Relaxed crystal structures

LiTi2Al5 (P4/mmm), relaxed in PBE:
{"group": "P4/mmm", "cell": {"a": 3.987, "c": 7.872}, "sites": [["Ti", "1a", 0, 0, 0], ["Ti", "1b", 0, 0, 0.5], ["Li", "1c", 0.5, 0.5, 0], ["Al", "1d", 0.5, 0.5, 0.5], ["Al", "4i", 0, 0.5, 0.2423]]}

Li3Mo2Al5 (P4/mmm), relaxed in PBE:
{"group": "P4/mmm", "cell": {"a": 3.173, "c": 15.172}, "sites": [["Li", "1a", 0, 0, 0], ["Al", "2h", 0.5, 0.5, 0.1018], ["Mo", "2g", 0, 0, 0.2004], ["Al", "2h", 0.5, 0.5, 0.2955], ["Li", "2g", 0, 0, 0.398], ["Al", "1d", 0.5, 0.5, 0.5]]}

Li3CoAl2 (P-3m1), relaxed in PBE:
{"group": "P-3m1", "cell": {"a": 4.175, "c": 5.487}, "sites": [["Co", "1a", 0, 0, 0], ["Al", "2d", "1/3", "2/3", 0.1303], ["Li", "2d", "1/3", "2/3", 0.6661], ["Li", "1b", 0, 0, 0.5]]}

Li5Ru2Al4 (R-3m), relaxed in PBE:
{"group": "R-3m", "cell": {"a": 4.274, "c": 30.264}, "sites": [["Li", "3a", 0, 0, 0], ["Al", "6c", 0, 0, 0.3621], ["Ru", "6c", 0, 0, 0.2769], ["Al", "6c", 0, 0, 0.0846], ["Li", "6c", 0, 0, 0.4484], ["Li", "6c", 0, 0, 0.1874]]}

Li2ReAl2 (R-3m), relaxed in PBE:
{"group": "R-3m", "cell": {"a": 4.325, "c": 27.101}, "sites": [["Li", "3a", 0, 0, 0], ["Al", "6c", 0, 0, 0.3019], ["Re", "6c", 0, 0, 0.3991], ["Al", "6c", 0, 0, 0.0941], ["Li", "6c", 0, 0, 0.2042], ["Li", "3b", 0, 0, 0.5]]}
